Relaxed structures from a DFT study of the etch step (*N)2(*NH)SiF + PF5(g) → (*N)2SiF2···*NH(PF4) (PF5 adding across the Si-N back bond (to *NH)) on β-Si3N4(0001) with 6.0 NH2 and 6.0 NH per nm²

They can include metastable forms, forms that only their symmetry keeps from distorting, and reference structures, such as a clean host or a free molecule. Many lattices were held, and may come from another functional. Learned potentials proposed many of the starting structures, and made any amorphous part.

A slab (6 F, 43 H, 68 N, 1 P and 45 Si atoms), relaxed in r2SCAN+rVV10 with the first 60 atoms held:
163
Lattice="13.1581 0 0 -6.5791 11.3953 0 0 0 25" pbc="T T F"
H 10.907 0.976 6
H 6.859 1.361 6
H 1.971 1.461 6
H 4.328 4.775 6
H 0.28 5.159 6
H 8.55 5.26 6
H -2.251 8.573 6
H 6.859 8.958 6
H 1.971 9.058 6
H 4.546 1.866 6.36
H -0.657 2.727 6.36
H 9.269 3.005 6.359
H -2.033 5.664 6.36
H 5.922 6.525 6.36
H 2.689 6.803 6.359
H 4.546 9.463 6.36
H -0.657 10.323 6.36
H -3.89 10.602 6.359
N 8.772 0 7.197
Si 10.487 0.212 7.197
Si 7.731 1.379 7.197
Si 1.52 2.207 7.197
N -0.203 2.392 7.197
N 4.609 2.426 7.197
N 8.752 2.779 7.197
N 2.193 3.798 7.197
Si 3.908 4.011 7.197
Si 1.152 5.177 7.197
Si 8.099 6.006 7.197
N -1.97 6.225 7.197
N 6.376 6.191 7.197
N 2.173 6.577 7.197
N -4.386 7.597 7.197
Si -2.672 7.809 7.197
Si 7.731 8.975 7.197
Si 1.52 9.804 7.197
N -0.203 9.989 7.197
N 4.609 10.023 7.197
N -4.406 10.375 7.197
N 4.386 0 8.649
N 10.985 1.02 8.649
N 1.97 1.372 8.649
N 6.783 1.406 8.649
Si 5.059 1.591 8.649
Si -1.152 2.42 8.649
Si 9.251 3.586 8.649
N -2.193 3.799 8.649
N 4.406 4.818 8.649
N 0.203 5.205 8.649
N 8.549 5.171 8.649
Si -1.52 5.389 8.649
Si 5.427 6.218 8.649
Si 2.672 7.384 8.649
N 4.386 7.597 8.649
N -2.173 8.617 8.649
N 1.97 8.969 8.649
N 6.782 9.003 8.649
Si 5.059 9.188 8.649
Si -1.152 10.017 8.649
Si -3.908 11.183 8.649
Si 10.486 0.157 10.073
Si 7.746 1.373 10.095
Si 1.544 2.205 10.139
N -0.214 2.402 10.111
N 4.617 2.427 10.086
N 8.775 2.787 10.1
N 2.195 3.795 10.112
Si 3.914 4.014 10.098
Si 1.164 5.182 10.102
Si 8.081 6.02 10.097
N -1.951 6.208 10.104
N 6.36 6.202 10.089
N 2.165 6.593 10.095
N -4.384 7.599 10.109
Si -2.668 7.805 10.11
Si 7.732 8.985 10.108
Si 1.492 9.788 10.109
N -0.226 9.99 10.096
N 4.627 10.004 10.097
N -4.407 10.396 10.103
N 2.202 11.38 10.112
Si -1.37 2.425 11.339
N 10.974 0.993 11.538
N 6.807 1.364 11.525
Si 5.104 1.608 11.537
N 4.377 4.863 11.519
N 8.522 5.191 11.55
N 6.784 8.985 11.548
N 4.38 0.032 11.638
N 1.932 1.388 11.607
Si 9.166 3.614 11.584
N 0.221 5.125 11.559
Si -1.478 5.42 11.579
Si 5.413 6.236 11.552
Si 2.654 7.389 11.571
N -2.194 8.617 11.554
N 1.934 8.96 11.557
Si 5.076 9.194 11.579
Si -1.184 10.018 11.561
Si -3.918 11.193 11.576
N 10.945 3.811 11.701
N 4.371 7.616 11.662
N 4.8 2.606 12.88
N 8.679 2.739 12.942
N 6.41 6.204 12.938
N -1.984 6.285 12.941
N 2.139 6.487 12.93
N -0.18 9.996 12.937
N 4.581 10.107 12.937
N -4.464 10.338 12.938
Si 10.418 0.242 13.035
Si 7.69 1.349 13.018
Si 3.955 4.075 13
Si 1.168 5.081 13.033
Si 8.109 6.022 13.031
Si -2.698 7.846 13.049
Si 7.698 8.964 13.035
Si 1.512 9.783 13.027
N 2.253 3.737 13.129
N 8.756 7.607 13.129
N 2.155 11.377 13.14
Si 1.861 2.074 13.22
H 9.46 2.65 13.61
H 6.054 6.856 13.64
H 4.725 2.028 13.706
H -2.353 5.661 13.66
H 2.861 6.501 13.652
H 4.31 9.48 13.693
H -0.559 10.596 13.667
H -4.177 10.737 13.825
F 3.003 1.266 14.004
N 0.472 1.841 14.203
N 10.774 1.365 14.258
H 11.77 1.55 14.331
H 0.044 2.769 14.278
N 0.175 4.933 14.41
N 4.292 4.951 14.438
N 8.703 5.216 14.42
N 6.722 8.892 14.447
N 2.079 8.971 14.427
N 6.739 1.272 14.458
N -2.223 8.525 14.537
H 8.427 4.271 14.639
H -0.516 5.635 14.629
H 1.747 8.042 14.639
H 5.252 5.16 14.67
H -1.252 8.769 14.667
H 6.275 9.757 14.733
H 6.331 2.127 14.811
H -2.825 9.177 15.019
H 7.192 0.777 15.216
H 10.453 1.131 15.19
H 0.566 4.514 15.245
H 3.77 4.639 15.249
H 8.855 5.78 15.244
H 7.231 8.527 15.245
H 2.216 9.522 15.263
F 1.68 0.18 15.656
F 12.594 0.207 15.808
P 0.602 1.336 15.981
F 1.777 2.452 16.178
F -0.536 2.457 16.295
F 0.69 0.991 17.539

A slab (6 F, 43 H, 68 N, 1 P and 45 Si atoms), relaxed in r2SCAN+rVV10 with the first 60 atoms held:
163
Lattice="13.1581 0 0 -6.5791 11.3953 0 0 0 25" pbc="T T F"
H 10.907 0.976 6
H 6.859 1.361 6
H 1.971 1.461 6
H 4.328 4.775 6
H 0.28 5.159 6
H 8.55 5.26 6
H -2.251 8.573 6
H 6.859 8.958 6
H 1.971 9.058 6
H 4.546 1.866 6.36
H -0.657 2.727 6.36
H 9.269 3.005 6.359
H -2.033 5.664 6.36
H 5.922 6.525 6.36
H 2.689 6.803 6.359
H 4.546 9.463 6.36
H -0.657 10.323 6.36
H -3.89 10.602 6.359
N 8.772 0 7.197
Si 10.487 0.212 7.197
Si 7.731 1.379 7.197
Si 1.52 2.207 7.197
N -0.203 2.392 7.197
N 4.609 2.426 7.197
N 8.752 2.779 7.197
N 2.193 3.798 7.197
Si 3.908 4.011 7.197
Si 1.152 5.177 7.197
Si 8.099 6.006 7.197
N -1.97 6.225 7.197
N 6.376 6.191 7.197
N 2.173 6.577 7.197
N -4.386 7.597 7.197
Si -2.672 7.809 7.197
Si 7.731 8.975 7.197
Si 1.52 9.804 7.197
N -0.203 9.989 7.197
N 4.609 10.023 7.197
N -4.406 10.375 7.197
N 4.386 0 8.649
N 10.985 1.02 8.649
N 1.97 1.372 8.649
N 6.783 1.406 8.649
Si 5.059 1.591 8.649
Si -1.152 2.42 8.649
Si 9.251 3.586 8.649
N -2.193 3.799 8.649
N 4.406 4.818 8.649
N 0.203 5.205 8.649
N 8.549 5.171 8.649
Si -1.52 5.389 8.649
Si 5.427 6.218 8.649
Si 2.672 7.384 8.649
N 4.386 7.597 8.649
N -2.173 8.617 8.649
N 1.97 8.969 8.649
N 6.782 9.003 8.649
Si 5.059 9.188 8.649
Si -1.152 10.017 8.649
Si -3.908 11.183 8.649
N 8.761 0.001 10.142
Si 10.473 0.165 10.071
Si 7.717 1.391 10.115
N -0.196 2.393 10.111
N 4.611 2.423 10.084
N 8.774 2.783 10.103
N 2.201 3.796 10.113
Si 3.913 4.012 10.09
Si 1.165 5.172 10.098
Si 8.086 6.022 10.092
N -1.966 6.2 10.1
N 6.37 6.213 10.076
N 2.157 6.597 10.096
N -4.383 7.601 10.112
Si -2.668 7.8 10.105
Si 7.731 8.988 10.098
Si 1.494 9.792 10.108
N -0.22 9.982 10.093
N 4.605 10.006 10.089
N -4.423 10.399 10.098
Si 1.588 2.179 10.217
Si -1.364 2.432 11.309
N 10.983 0.997 11.538
Si 5.026 1.569 11.533
N 4.425 4.865 11.494
N 0.21 5.138 11.545
N 8.521 5.176 11.542
Si 5.425 6.256 11.53
N 6.748 8.937 11.514
Si -1.186 9.998 11.547
N 6.765 1.437 11.567
Si 9.179 3.61 11.576
Si -1.48 5.423 11.574
Si 2.632 7.389 11.575
N -2.173 8.585 11.554
N 1.939 8.978 11.566
Si 5.052 9.181 11.557
Si -3.947 11.199 11.589
N -2.204 11.376 11.592
N 2.032 1.414 11.695
N 10.949 3.808 11.699
N 4.351 7.609 11.659
N 4.459 2.494 12.895
N 6.422 6.221 12.912
N 2.106 6.505 12.941
N -0.171 10.027 12.925
N 4.556 10.087 12.925
N -4.491 10.232 12.874
Si 10.438 0.242 13.025
Si 7.692 1.369 13.037
N 8.708 2.738 12.951
Si 3.939 4.168 12.979
Si 1.16 5.062 13.012
Si 8.108 5.994 13.021
N -1.994 6.267 12.951
Si -2.704 7.833 13.042
Si 7.671 8.892 12.986
Si 1.515 9.804 13.032
N 2.275 3.801 13.079
N 8.757 7.566 13.125
N 8.745 0.008 13.181
Si 2.487 2.106 13.561
H 9.483 2.685 13.619
H -2.404 5.636 13.641
H 6.084 6.89 13.608
H 4.192 9.451 13.635
H 4.95 2.143 13.719
H 2.841 6.496 13.652
H -0.637 10.502 13.692
H -4.264 10.65 13.764
F 3.217 0.682 13.967
N 10.941 1.314 14.25
H 11.935 1.504 14.274
N 0.87 1.794 14.411
H 0.366 2.685 14.359
N 0.137 4.861 14.373
N 4.405 5.012 14.394
N 8.684 5.189 14.424
N 6.686 8.818 14.401
N 2.079 8.99 14.434
N 6.71 1.443 14.454
H 5.37 5.269 14.525
N -2.223 8.526 14.529
H -0.595 5.533 14.555
H 1.78 8.042 14.614
H 6.122 9.634 14.6
H 8.403 4.249 14.655
H -1.232 8.649 14.683
H 6.56 2.337 14.903
H -2.737 9.314 14.897
F 3.137 2.657 15.091
H 6.799 0.724 15.157
H 10.622 1.167 15.198
H 4.015 4.547 15.207
H 0.594 4.583 15.232
H 8.81 5.77 15.242
H 7.22 8.58 15.23
H 2.168 9.53 15.282
F -4.918 11.361 15.729
P 0.696 1.229 15.935
F 12.711 0.207 16.302
F -0.363 2.417 16.318
F 1.52 1.628 17.191

A slab (6 F, 43 H, 68 N, 1 P and 45 Si atoms), relaxed in r2SCAN+rVV10 with the first 60 atoms held:
163
Lattice="13.1581 0 0 -6.5791 11.3953 0 0 0 25" pbc="T T F"
H 10.907 0.976 6
H 6.859 1.361 6
H 1.971 1.461 6
H 4.328 4.775 6
H 0.28 5.159 6
H 8.55 5.26 6
H -2.251 8.573 6
H 6.859 8.958 6
H 1.971 9.058 6
H 4.546 1.866 6.36
H -0.657 2.727 6.36
H 9.269 3.005 6.359
H -2.033 5.664 6.36
H 5.922 6.525 6.36
H 2.689 6.803 6.359
H 4.546 9.463 6.36
H -0.657 10.323 6.36
H -3.89 10.602 6.359
N 8.772 0 7.197
Si 10.487 0.212 7.197
Si 7.731 1.379 7.197
Si 1.52 2.207 7.197
N -0.203 2.392 7.197
N 4.609 2.426 7.197
N 8.752 2.779 7.197
N 2.193 3.798 7.197
Si 3.908 4.011 7.197
Si 1.152 5.177 7.197
Si 8.099 6.006 7.197
N -1.97 6.225 7.197
N 6.376 6.191 7.197
N 2.173 6.577 7.197
N -4.386 7.597 7.197
Si -2.672 7.809 7.197
Si 7.731 8.975 7.197
Si 1.52 9.804 7.197
N -0.203 9.989 7.197
N 4.609 10.023 7.197
N -4.406 10.375 7.197
N 4.386 0 8.649
N 10.985 1.02 8.649
N 1.97 1.372 8.649
N 6.783 1.406 8.649
Si 5.059 1.591 8.649
Si -1.152 2.42 8.649
Si 9.251 3.586 8.649
N -2.193 3.799 8.649
N 4.406 4.818 8.649
N 0.203 5.205 8.649
N 8.549 5.171 8.649
Si -1.52 5.389 8.649
Si 5.427 6.218 8.649
Si 2.672 7.384 8.649
N 4.386 7.597 8.649
N -2.173 8.617 8.649
N 1.97 8.969 8.649
N 6.782 9.003 8.649
Si 5.059 9.188 8.649
Si -1.152 10.017 8.649
Si -3.908 11.183 8.649
N 8.773 0.001 10.13
Si 10.493 0.199 10.103
Si 7.74 1.391 10.102
Si 1.507 2.217 10.081
N -0.219 2.39 10.098
N 4.617 2.415 10.096
N 8.761 2.794 10.096
N 2.192 3.804 10.126
Si 3.915 4.002 10.102
Si 1.158 5.195 10.102
Si 8.086 6.006 10.103
N -1.96 6.21 10.095
N 6.36 6.186 10.095
N 2.18 6.593 10.096
N -4.386 7.596 10.127
Si -2.665 7.797 10.103
Si 7.737 8.983 10.102
Si 1.505 9.805 10.102
N -0.219 9.99 10.094
N 4.618 10.01 10.094
N -4.402 10.389 10.093
N 1.972 1.386 11.528
N 4.386 0 11.648
N 10.99 1 11.559
N 6.795 1.418 11.556
Si 5.077 1.584 11.553
Si -1.167 2.402 11.56
Si 9.247 3.604 11.559
N 4.407 4.802 11.559
N 0.217 5.216 11.557
N 8.535 5.177 11.557
Si -1.505 5.39 11.561
Si 5.418 6.208 11.559
Si 2.668 7.404 11.557
N 4.386 7.597 11.646
N -2.172 8.603 11.554
N 1.952 8.975 11.556
N 6.794 9.009 11.553
Si 5.077 9.184 11.556
Si -1.164 10.003 11.557
Si -3.91 11.19 11.554
N -2.188 3.797 11.657
Si 1.534 2.26 12.922
N 4.557 2.456 12.931
N 8.751 2.727 12.939
N 6.421 6.215 12.941
N -2.015 6.263 12.936
N 2.172 6.53 12.94
N -0.156 10.013 12.935
N 4.564 10.051 12.935
N -4.435 10.344 12.931
Si 10.476 0.225 13.025
Si 7.724 1.364 13.02
N -0.148 2.399 12.952
Si 3.904 4.032 13.027
Si 1.137 5.177 13.026
Si 8.119 6.014 13.021
Si -2.685 7.836 13.026
Si 7.717 8.97 13.024
Si 1.537 9.805 13.021
N 8.769 0.001 13.182
N 2.193 3.805 13.172
N -4.39 7.606 13.177
H 9.507 2.683 13.624
H -0.477 3.092 13.628
H -2.421 5.632 13.628
H 2.92 6.494 13.633
H 6.086 6.902 13.621
H 4.174 9.416 13.632
H -0.516 10.664 13.632
H 4.361 1.838 13.71
H -3.769 10.408 13.697
F 2.037 1.374 14.221
N 10.91 1.129 14.43
N 6.729 1.308 14.435
N 4.328 4.916 14.441
N 0.143 5.075 14.424
N 8.686 5.184 14.424
N -2.244 8.728 14.429
N 6.718 8.888 14.431
N 2.095 8.977 14.429
H 11.892 1.292 14.606
H 6.161 2.116 14.65
H 8.377 4.233 14.568
H 5.302 5.149 14.576
H -0.525 5.812 14.601
H 1.775 8.031 14.583
H -1.267 8.913 14.607
H 6.098 9.672 14.586
H 10.441 0.832 15.276
H 7.215 0.99 15.264
H 3.898 4.579 15.293
H 0.597 4.752 15.267
H 8.643 5.723 15.28
H -2.748 8.507 15.276
H 7.239 8.681 15.274
H 2.074 9.52 15.281
F -3.845 11.332 16.129
F 0.661 0.682 16.215
F 3.478 2.01 16.165
F 1.408 2.752 16.265
P 2.078 1.331 16.435
F 2.131 1.287 17.975

A slab (6 F, 43 H, 68 N, 1 P and 45 Si atoms), relaxed in r2SCAN+rVV10 with the first 60 atoms held:
163
Lattice="13.1581 0 0 -6.5791 11.3953 0 0 0 25" pbc="T T F"
H 10.907 0.976 6
H 6.859 1.361 6
H 1.971 1.461 6
H 4.328 4.775 6
H 0.28 5.159 6
H 8.55 5.26 6
H -2.251 8.573 6
H 6.859 8.958 6
H 1.971 9.058 6
H 4.546 1.866 6.36
H -0.657 2.727 6.36
H 9.269 3.005 6.359
H -2.033 5.664 6.36
H 5.922 6.525 6.36
H 2.689 6.803 6.359
H 4.546 9.463 6.36
H -0.657 10.323 6.36
H -3.89 10.602 6.359
N 8.772 0 7.197
Si 10.487 0.212 7.197
Si 7.731 1.379 7.197
Si 1.52 2.207 7.197
N -0.203 2.392 7.197
N 4.609 2.426 7.197
N 8.752 2.779 7.197
N 2.193 3.798 7.197
Si 3.908 4.011 7.197
Si 1.152 5.177 7.197
Si 8.099 6.006 7.197
N -1.97 6.225 7.197
N 6.376 6.191 7.197
N 2.173 6.577 7.197
N -4.386 7.597 7.197
Si -2.672 7.809 7.197
Si 7.731 8.975 7.197
Si 1.52 9.804 7.197
N -0.203 9.989 7.197
N 4.609 10.023 7.197
N -4.406 10.375 7.197
N 4.386 0 8.649
N 10.985 1.02 8.649
N 1.97 1.372 8.649
N 6.783 1.406 8.649
Si 5.059 1.591 8.649
Si -1.152 2.42 8.649
Si 9.251 3.586 8.649
N -2.193 3.799 8.649
N 4.406 4.818 8.649
N 0.203 5.205 8.649
N 8.549 5.171 8.649
Si -1.52 5.389 8.649
Si 5.427 6.218 8.649
Si 2.672 7.384 8.649
N 4.386 7.597 8.649
N -2.173 8.617 8.649
N 1.97 8.969 8.649
N 6.782 9.003 8.649
Si 5.059 9.188 8.649
Si -1.152 10.017 8.649
Si -3.908 11.183 8.649
N 8.772 0 10.132
Si 10.494 0.199 10.101
Si 7.739 1.391 10.102
Si 1.508 2.215 10.089
N -0.218 2.392 10.096
N 4.618 2.415 10.095
N 8.761 2.793 10.095
N 2.193 3.804 10.125
Si 3.915 4.001 10.102
Si 1.159 5.193 10.1
Si 8.086 6.005 10.103
N -1.963 6.211 10.093
N 6.36 6.186 10.095
N 2.18 6.593 10.095
N -4.386 7.595 10.129
Si -2.666 7.797 10.103
Si 7.737 8.984 10.102
Si 1.505 9.805 10.102
N -0.22 9.991 10.095
N 4.618 10.01 10.094
N -4.401 10.389 10.095
N 1.971 1.388 11.536
N 4.384 0.001 11.65
N 10.992 1.001 11.555
N 6.794 1.42 11.556
Si 5.075 1.584 11.554
Si -1.161 2.403 11.56
Si 9.249 3.602 11.558
N 4.41 4.799 11.558
N 0.213 5.217 11.552
N 8.534 5.175 11.556
Si -1.508 5.388 11.556
Si 5.418 6.205 11.559
Si 2.668 7.403 11.556
N 4.386 7.595 11.646
N -2.171 8.602 11.555
N 1.952 8.975 11.556
N 6.794 9.005 11.552
Si 5.077 9.182 11.554
Si -1.166 10.005 11.557
Si -3.915 11.196 11.556
N -2.188 3.795 11.655
N -0.147 2.402 12.949
N 4.556 2.454 12.935
N 8.755 2.725 12.938
N 6.42 6.21 12.943
N -2.021 6.257 12.932
N 2.171 6.529 12.938
N -0.157 10.014 12.936
N 4.562 10.048 12.933
N -4.44 10.343 12.93
Si 10.476 0.223 13.017
Si 7.725 1.364 13.018
Si 1.542 2.233 12.965
Si 3.896 4.03 13.022
Si 1.14 5.17 13.013
Si 8.118 6.011 13.019
Si -2.686 7.833 13.023
Si 7.718 8.968 13.022
Si 1.537 9.806 13.02
N 8.771 0.001 13.18
N 2.191 3.804 13.164
N -4.391 7.603 13.179
H 9.512 2.679 13.621
H -0.475 3.096 13.623
H -2.439 5.625 13.617
H 2.925 6.486 13.625
H 6.086 6.898 13.621
H 4.161 9.414 13.625
H -0.51 10.672 13.632
H 4.279 1.823 13.68
H -3.803 10.446 13.715
F 2.025 1.41 14.26
N 10.929 1.125 14.42
N 6.728 1.308 14.432
N 4.32 4.918 14.437
N 0.14 5.087 14.419
N 8.689 5.181 14.424
N -2.234 8.712 14.437
N 6.714 8.883 14.427
N 2.1 8.981 14.429
H -0.528 5.838 14.542
H 11.922 1.267 14.552
H 6.132 2.106 14.607
H 8.377 4.23 14.567
H 5.294 5.142 14.589
H 1.783 8.034 14.581
H -1.25 8.894 14.58
H 6.081 9.658 14.575
H 10.499 0.798 15.276
H 7.23 1.046 15.271
H 3.863 4.609 15.285
H 0.662 4.927 15.271
H 8.644 5.721 15.278
H -2.676 8.39 15.289
H 7.228 8.674 15.275
H 2.072 9.526 15.28
F 0.136 2.516 16.468
F -2.177 3.83 16.742
F 11.416 1.745 17.352
P -0.96 3.125 17.36
F -0.172 4.502 17.399
F -0.834 3.028 18.897

A slab (6 F, 43 H, 68 N, 1 P and 45 Si atoms), relaxed in r2SCAN+rVV10 with the first 60 atoms held:
163
Lattice="13.1581 0 0 -6.5791 11.3953 0 0 0 25" pbc="T T F"
H 10.907 0.976 6
H 6.859 1.361 6
H 1.971 1.461 6
H 4.328 4.775 6
H 0.28 5.159 6
H 8.55 5.26 6
H -2.251 8.573 6
H 6.859 8.958 6
H 1.971 9.058 6
H 4.546 1.866 6.36
H -0.657 2.727 6.36
H 9.269 3.005 6.359
H -2.033 5.664 6.36
H 5.922 6.525 6.36
H 2.689 6.803 6.359
H 4.546 9.463 6.36
H -0.657 10.323 6.36
H -3.89 10.602 6.359
N 8.772 0 7.197
Si 10.487 0.212 7.197
Si 7.731 1.379 7.197
Si 1.52 2.207 7.197
N -0.203 2.392 7.197
N 4.609 2.426 7.197
N 8.752 2.779 7.197
N 2.193 3.798 7.197
Si 3.908 4.011 7.197
Si 1.152 5.177 7.197
Si 8.099 6.006 7.197
N -1.97 6.225 7.197
N 6.376 6.191 7.197
N 2.173 6.577 7.197
N -4.386 7.597 7.197
Si -2.672 7.809 7.197
Si 7.731 8.975 7.197
Si 1.52 9.804 7.197
N -0.203 9.989 7.197
N 4.609 10.023 7.197
N -4.406 10.375 7.197
N 4.386 0 8.649
N 10.985 1.02 8.649
N 1.97 1.372 8.649
N 6.783 1.406 8.649
Si 5.059 1.591 8.649
Si -1.152 2.42 8.649
Si 9.251 3.586 8.649
N -2.193 3.799 8.649
N 4.406 4.818 8.649
N 0.203 5.205 8.649
N 8.549 5.171 8.649
Si -1.52 5.389 8.649
Si 5.427 6.218 8.649
Si 2.672 7.384 8.649
N 4.386 7.597 8.649
N -2.173 8.617 8.649
N 1.97 8.969 8.649
N 6.782 9.003 8.649
Si 5.059 9.188 8.649
Si -1.152 10.017 8.649
Si -3.908 11.183 8.649
N 8.773 0 10.132
Si 10.494 0.199 10.102
Si 7.739 1.391 10.102
Si 1.508 2.215 10.089
N -0.218 2.391 10.097
N 4.617 2.415 10.095
N 8.762 2.792 10.096
N 2.193 3.804 10.125
Si 3.914 4.001 10.101
Si 1.158 5.193 10.1
Si 8.086 6.005 10.102
N -1.962 6.21 10.094
N 6.361 6.186 10.095
N 2.18 6.593 10.095
N -4.386 7.595 10.128
Si -2.666 7.797 10.102
Si 7.737 8.984 10.102
Si 1.505 9.805 10.102
N -0.22 9.99 10.095
N 4.618 10.01 10.094
N -4.402 10.389 10.094
N 1.971 1.389 11.534
N 4.383 0.001 11.65
N 10.992 1 11.558
N 6.794 1.419 11.555
Si 5.075 1.584 11.553
Si -1.16 2.402 11.563
Si 9.249 3.601 11.559
N 4.411 4.8 11.557
N 0.213 5.217 11.554
N 8.536 5.175 11.556
Si -1.507 5.388 11.558
Si 5.419 6.205 11.558
Si 2.669 7.402 11.556
N 4.387 7.594 11.647
N -2.172 8.603 11.553
N 1.952 8.974 11.555
N 6.794 9.004 11.552
Si 5.077 9.182 11.555
Si -1.166 10.005 11.556
Si -3.916 11.196 11.555
N -2.187 3.795 11.659
N 4.557 2.455 12.933
N 8.752 2.724 12.939
N 6.423 6.21 12.942
N -2.019 6.26 12.934
N 2.174 6.527 12.937
N -0.158 10.012 12.935
N 4.561 10.047 12.935
N -4.443 10.344 12.929
Si 10.474 0.222 13.021
Si 7.723 1.362 13.017
Si 1.545 2.233 12.965
N -0.144 2.401 12.952
Si 3.898 4.031 13.022
Si 1.141 5.17 13.014
Si 8.121 6.011 13.02
Si -2.686 7.836 13.022
Si 7.717 8.967 13.021
Si 1.535 9.804 13.019
N 2.192 3.805 13.167
N -4.389 7.604 13.179
N 2.19 11.394 13.183
H 9.511 2.674 13.621
H -0.473 3.095 13.627
H -2.437 5.629 13.619
H 2.931 6.48 13.621
H 6.089 6.898 13.62
H 4.156 9.412 13.624
H -0.514 10.668 13.63
H 4.285 1.825 13.68
H -3.807 10.452 13.714
F 2.04 1.405 14.252
N 10.923 1.128 14.422
N 6.721 1.303 14.428
N 4.325 4.919 14.435
N 0.141 5.095 14.423
N 8.694 5.179 14.422
N -2.237 8.723 14.431
N 6.713 8.878 14.426
N 2.096 8.975 14.426
H -0.531 5.847 14.526
H 11.913 1.287 14.552
H 6.133 2.105 14.612
H 8.388 4.226 14.563
H 5.299 5.146 14.58
H 1.784 8.024 14.57
H -1.255 8.897 14.593
H 6.074 9.648 14.571
H 10.494 0.812 15.282
H 7.208 1.014 15.266
H 3.875 4.61 15.287
H 0.672 4.969 15.276
H 8.663 5.714 15.279
H -2.713 8.447 15.279
H 7.224 8.669 15.275
H 2.061 9.514 15.282
F 0.208 2.334 16.272
F -1.652 4.078 17.113
F 11.53 1.889 17.425
P -0.547 3.047 17.404
F 0.537 4.21 17.397
F -0.179 2.728 18.868

A slab (6 F, 43 H, 68 N, 1 P and 45 Si atoms), relaxed in r2SCAN+rVV10 with the first 60 atoms held:
163
Lattice="13.1581 0 0 -6.5791 11.3953 0 0 0 25" pbc="T T F"
H 10.907 0.976 6
H 6.859 1.361 6
H 1.971 1.461 6
H 4.328 4.775 6
H 0.28 5.159 6
H 8.55 5.26 6
H -2.251 8.573 6
H 6.859 8.958 6
H 1.971 9.058 6
H 4.546 1.866 6.36
H -0.657 2.727 6.36
H 9.269 3.005 6.359
H -2.033 5.664 6.36
H 5.922 6.525 6.36
H 2.689 6.803 6.359
H 4.546 9.463 6.36
H -0.657 10.323 6.36
H -3.89 10.602 6.359
N 8.772 0 7.197
Si 10.487 0.212 7.197
Si 7.731 1.379 7.197
Si 1.52 2.207 7.197
N -0.203 2.392 7.197
N 4.609 2.426 7.197
N 8.752 2.779 7.197
N 2.193 3.798 7.197
Si 3.908 4.011 7.197
Si 1.152 5.177 7.197
Si 8.099 6.006 7.197
N -1.97 6.225 7.197
N 6.376 6.191 7.197
N 2.173 6.577 7.197
N -4.386 7.597 7.197
Si -2.672 7.809 7.197
Si 7.731 8.975 7.197
Si 1.52 9.804 7.197
N -0.203 9.989 7.197
N 4.609 10.023 7.197
N -4.406 10.375 7.197
N 4.386 0 8.649
N 10.985 1.02 8.649
N 1.97 1.372 8.649
N 6.783 1.406 8.649
Si 5.059 1.591 8.649
Si -1.152 2.42 8.649
Si 9.251 3.586 8.649
N -2.193 3.799 8.649
N 4.406 4.818 8.649
N 0.203 5.205 8.649
N 8.549 5.171 8.649
Si -1.52 5.389 8.649
Si 5.427 6.218 8.649
Si 2.672 7.384 8.649
N 4.386 7.597 8.649
N -2.173 8.617 8.649
N 1.97 8.969 8.649
N 6.782 9.003 8.649
Si 5.059 9.188 8.649
Si -1.152 10.017 8.649
Si -3.908 11.183 8.649
N 8.773 0.001 10.131
Si 10.493 0.199 10.103
Si 7.74 1.391 10.102
Si 1.507 2.219 10.078
N -0.218 2.39 10.098
N 4.617 2.416 10.096
N 8.762 2.794 10.097
N 2.193 3.805 10.125
Si 3.915 4.003 10.102
Si 1.158 5.196 10.102
Si 8.086 6.006 10.102
N -1.959 6.211 10.094
N 6.36 6.187 10.095
N 2.181 6.594 10.097
N -4.385 7.595 10.124
Si -2.664 7.798 10.106
Si 7.736 8.98 10.101
Si 1.504 9.806 10.103
N -0.221 9.99 10.096
N 4.618 10.01 10.094
N -4.403 10.388 10.095
N 1.977 1.392 11.524
N 6.793 9.003 11.55
Si -3.91 11.194 11.549
N 10.991 1 11.559
N 6.796 1.418 11.556
Si 5.078 1.585 11.553
Si -1.167 2.403 11.56
Si 9.247 3.607 11.56
N 4.405 4.805 11.557
N 0.218 5.213 11.557
N 8.536 5.179 11.556
Si -1.504 5.389 11.558
Si 5.419 6.209 11.558
Si 2.669 7.405 11.558
N 4.387 7.597 11.649
N -2.177 8.603 11.559
N 1.952 8.977 11.557
Si 5.077 9.185 11.557
Si -1.167 9.999 11.559
N 4.385 0.001 11.652
N -2.187 3.797 11.658
Si 1.536 2.269 12.914
N 4.559 2.461 12.928
N 8.747 2.732 12.94
N 6.423 6.209 12.94
N -2.004 6.265 12.929
N 2.169 6.534 12.941
N -0.156 10.021 12.937
N 4.568 10.053 12.936
N -4.455 10.351 12.924
Si 10.478 0.226 13.026
Si 7.726 1.367 13.019
N -0.146 2.4 12.951
Si 3.906 4.037 13.027
Si 1.135 5.182 13.028
Si 8.123 6.014 13.022
Si -2.685 7.829 13.042
Si 7.713 8.964 13.022
Si 1.538 9.807 13.022
N 8.771 0.002 13.183
N 2.194 3.81 13.174
N -4.392 7.609 13.167
H 9.5 2.695 13.629
H -0.473 3.098 13.625
H -2.377 5.639 13.642
H 2.913 6.505 13.639
H 6.082 6.886 13.625
H 4.19 9.419 13.639
H -0.501 10.696 13.62
H 4.382 1.849 13.715
H -3.904 10.558 13.748
F 2.045 1.371 14.209
N 10.91 1.132 14.43
N 6.726 1.306 14.433
N 4.33 4.919 14.442
N 0.144 5.077 14.43
N 8.694 5.198 14.426
N 6.728 8.891 14.436
N 2.094 8.98 14.432
N -2.189 8.553 14.51
H 11.889 1.307 14.606
H 8.381 4.257 14.613
H 5.307 5.143 14.579
H -0.509 5.824 14.623
H 1.758 8.039 14.589
H -1.261 8.945 14.573
H 6.12 9.677 14.621
H 6.172 2.123 14.651
H -2.846 9.046 15.094
H 10.438 0.841 15.277
H 7.217 0.989 15.26
H 3.903 4.571 15.291
H 0.613 4.758 15.268
H 8.755 5.759 15.265
H 7.227 8.619 15.274
H 2.058 9.528 15.281
F -3.521 11.363 15.964
F 3.568 2.107 16.056
F 0.928 0.461 16.251
F 1.437 2.605 16.321
P 2.269 1.269 16.387
F 2.451 1.169 17.914
